Relaxed structures: Cr(110) on Nb2C(01−11) (anti-CdI2 structure)

The metal film is strained to fit the substrate, and the learned potential PET-MAD placed it. DFT then relaxed the substrate's upper half and the film's two nearest planes, with the rest of the film rigid.

The interface (20 C, 56 Cr and 40 Nb atoms), relaxed in r2SCAN+rVV10:
116
Lattice="-4.6904 -5.6613 0 10.9443 -5.6613 0 0 0 26.3093" pbc="T T F"
Nb 4.69 -10.256 5.521
C 3.127 -8.785 5.5
C 6.254 -8.785 5.5
Nb -3.127 -4.595 5.521
Nb 0 -4.595 5.521
Nb 3.127 -4.595 5.521
Nb 6.253 -4.595 5.521
C -1.564 -3.123 5.5
C 1.563 -3.123 5.5
C 4.69 -3.123 5.5
Nb 1.564 -7.304 5.826
Nb 4.691 -7.304 5.826
Nb 7.818 -7.304 5.826
Nb 0 -1.643 5.826
Nb 3.127 -1.643 5.826
Nb 3.127 -8.972 7.8
Nb 6.254 -8.972 7.8
Nb -1.563 -3.311 7.8
Nb 1.564 -3.311 7.8
Nb 4.691 -3.311 7.8
C 1.564 -7.437 7.972
C 4.69 -7.437 7.972
C 7.817 -7.437 7.972
C 0 -1.775 7.972
C 3.127 -1.775 7.972
Nb -3.127 -5.909 8.168
Nb 0 -5.909 8.168
Nb 3.127 -5.909 8.168
Nb 6.254 -5.909 8.168
Nb 9.381 -5.909 8.168
Nb 7.801 -7.662 10.139
Nb 4.681 -7.64 10.137
Nb 1.571 -7.629 10.16
Nb -0.006 -1.988 10.16
Nb 3.139 -1.98 10.17
C 3.133 -6.098 10.347
C 6.251 -6.115 10.329
C 9.37 -6.133 10.345
C -3.126 -6.133 10.367
C 0.002 -6.112 10.364
Nb 1.553 -4.598 10.548
Nb 4.693 -4.59 10.484
Nb 7.816 -4.599 10.467
Nb 6.252 -10.302 10.568
Nb -1.562 -4.615 10.569
Nb 6.246 -6.251 12.49
Nb 9.268 -6.318 12.515
Nb 3.168 -6.215 12.533
Nb -3.125 -6.316 12.567
Nb 0.049 -6.253 12.575
Nb 4.698 -8.933 12.737
C 4.741 -4.72 12.69
C 7.81 -4.737 12.676
Nb 7.752 -8.967 12.782
Nb 1.625 -8.881 12.788
Nb -0.009 -3.213 12.776
Nb 3.183 -3.203 12.805
C 6.203 -10.51 12.948
C -1.578 -4.762 12.983
C 1.599 -4.752 12.993
Cr 4.852 -5.319 14.844
Cr 7.791 -4.644 14.835
Cr 6.094 -9.404 15.029
Cr 3.903 -7.79 14.986
Cr 6.964 -7.051 15
Cr -1.025 -7.029 15.026
Cr 1.846 -6.259 14.961
Cr 10.083 -6.149 14.983
Cr -0.039 -4.634 15.041
Cr -1.869 -2.892 15.008
Cr -2.804 -5.279 15.07
Cr 2.728 -3.897 15.149
Cr 0.986 -2.132 15.071
Cr 0.945 -8.568 15.17
Cr 4.568 -9.827 17.057
Cr 7.493 -8.996 17.108
Cr 2.533 -8.231 17.08
Cr 5.451 -7.391 17.057
Cr 0.505 -6.595 17.131
Cr 8.395 -6.573 17.055
Cr -4.333 -5.761 17.114
Cr 3.426 -5.82 17.093
Cr -1.461 -4.964 17.122
Cr 6.34 -4.991 17.056
Cr 1.4 -4.198 17.134
Cr 4.294 -3.392 17.119
Cr -0.549 -2.533 17.107
Cr 2.324 -1.745 17.127
Cr 6.012 -9.426 19.172
Cr 1.098 -8.617 19.172
Cr 4.001 -7.808 19.172
Cr -0.912 -7 19.172
Cr 6.905 -7 19.172
Cr 1.991 -6.191 19.172
Cr 9.808 -6.191 19.172
Cr -2.923 -5.382 19.172
Cr 4.895 -5.382 19.172
Cr -0.019 -4.573 19.172
Cr 7.798 -4.573 19.172
Cr 2.885 -3.765 19.172
Cr -2.029 -2.956 19.172
Cr 0.875 -2.147 19.172
Cr 4.56 -9.83 21.254
Cr 7.463 -9.022 21.254
Cr 2.55 -8.213 21.255
Cr 5.453 -7.404 21.255
Cr 0.539 -6.595 21.254
Cr 8.357 -6.595 21.255
Cr -4.374 -5.787 21.255
Cr 3.443 -5.787 21.254
Cr -1.471 -4.978 21.255
Cr 6.347 -4.978 21.254
Cr 1.433 -4.169 21.255
Cr 4.336 -3.36 21.255
Cr -0.577 -2.552 21.254
Cr 2.326 -1.743 21.254

The substrate's slab alone (20 C and 40 Nb atoms), relaxed in r2SCAN+rVV10:
60
Lattice="-4.6904 -5.6613 0 10.9443 -5.6613 0 0 0 26.3093" pbc="T T F"
Nb 4.69 -10.256 5.521
C 3.127 -8.785 5.5
C 6.254 -8.785 5.5
Nb -3.127 -4.595 5.521
Nb 0 -4.595 5.521
Nb 3.127 -4.595 5.521
Nb 6.253 -4.595 5.521
C -1.564 -3.123 5.5
C 1.563 -3.123 5.5
C 4.69 -3.123 5.5
Nb 1.564 -7.304 5.826
Nb 4.691 -7.304 5.826
Nb 7.818 -7.304 5.826
Nb 0 -1.643 5.826
Nb 3.127 -1.643 5.826
Nb 3.127 -8.972 7.8
Nb 6.254 -8.972 7.8
Nb -1.563 -3.311 7.8
Nb 1.564 -3.311 7.8
Nb 4.691 -3.311 7.8
C 1.564 -7.437 7.972
C 4.69 -7.437 7.972
C 7.817 -7.437 7.972
C 0 -1.775 7.972
C 3.127 -1.775 7.972
Nb -3.127 -5.909 8.168
Nb 0 -5.909 8.168
Nb 3.127 -5.909 8.168
Nb 6.254 -5.909 8.168
Nb 9.381 -5.909 8.168
Nb 1.564 -7.669 10.154
Nb 4.69 -7.669 10.154
Nb 7.817 -7.669 10.154
Nb 0 -2.007 10.154
Nb 3.127 -2.007 10.154
C -3.127 -6.141 10.35
C 0 -6.141 10.35
C 3.127 -6.141 10.35
C 6.254 -6.141 10.35
C 9.381 -6.141 10.35
Nb 6.254 -10.267 10.523
Nb -1.563 -4.605 10.523
Nb 1.564 -4.605 10.523
Nb 4.691 -4.605 10.523
Nb 7.818 -4.605 10.523
Nb -3.127 -6.272 12.498
Nb 0 -6.272 12.498
Nb 3.127 -6.272 12.498
Nb 6.254 -6.272 12.498
Nb 9.381 -6.272 12.498
C 6.255 -10.453 12.825
Nb 4.693 -8.981 12.804
Nb 7.82 -8.981 12.804
C -1.562 -4.791 12.825
C 1.565 -4.791 12.825
C 4.692 -4.791 12.825
C 7.819 -4.791 12.825
Nb 0.002 -3.32 12.804
Nb 3.129 -3.32 12.804
Nb 6.256 -3.32 12.804

The strained film alone (56 Cr atoms), relaxed in r2SCAN+rVV10:
56
Lattice="-4.6904 -5.6613 0 10.9443 -5.6613 0 0 0 26.3093" pbc="T T F"
Cr 6.175 -9.771 15.126
Cr 4.165 -8.154 15.126
Cr -0.749 -7.345 15.126
Cr 7.069 -7.345 15.126
Cr 2.155 -6.536 15.126
Cr 9.972 -6.536 15.126
Cr -2.759 -5.728 15.126
Cr 5.059 -5.728 15.126
Cr 0.145 -4.919 15.126
Cr 7.962 -4.919 15.126
Cr 3.048 -4.11 15.126
Cr -1.865 -3.301 15.126
Cr 5.952 -3.301 15.126
Cr 1.038 -2.493 15.126
Cr 4.723 -10.176 17.201
Cr 7.627 -9.367 17.201
Cr 2.713 -8.558 17.201
Cr 5.617 -7.75 17.201
Cr 0.703 -6.941 17.201
Cr 8.52 -6.941 17.201
Cr 3.606 -6.132 17.201
Cr -1.307 -5.323 17.201
Cr 6.51 -5.323 17.201
Cr 1.596 -4.515 17.201
Cr 4.5 -3.706 17.201
Cr -0.414 -2.897 17.201
Cr 2.49 -2.088 17.201
Cr 0.48 -0.471 17.201
Cr 6.175 -9.772 19.282
Cr 4.165 -8.154 19.282
Cr -0.749 -7.345 19.282
Cr 7.068 -7.345 19.282
Cr 2.155 -6.537 19.282
Cr 9.972 -6.537 19.282
Cr -2.759 -5.728 19.282
Cr 5.058 -5.728 19.282
Cr 0.144 -4.919 19.282
Cr 7.962 -4.919 19.282
Cr 3.048 -4.11 19.282
Cr -1.866 -3.302 19.282
Cr 5.951 -3.302 19.282
Cr 1.038 -2.493 19.282
Cr 4.723 -10.176 21.364
Cr 7.627 -9.367 21.364
Cr 2.713 -8.558 21.364
Cr 5.617 -7.75 21.364
Cr 0.703 -6.941 21.364
Cr 8.52 -6.941 21.364
Cr 3.606 -6.132 21.364
Cr -1.307 -5.323 21.364
Cr 6.51 -5.323 21.364
Cr 1.596 -4.515 21.364
Cr 4.5 -3.706 21.364
Cr -0.414 -2.897 21.364
Cr 2.49 -2.088 21.364
Cr 0.479 -0.471 21.364
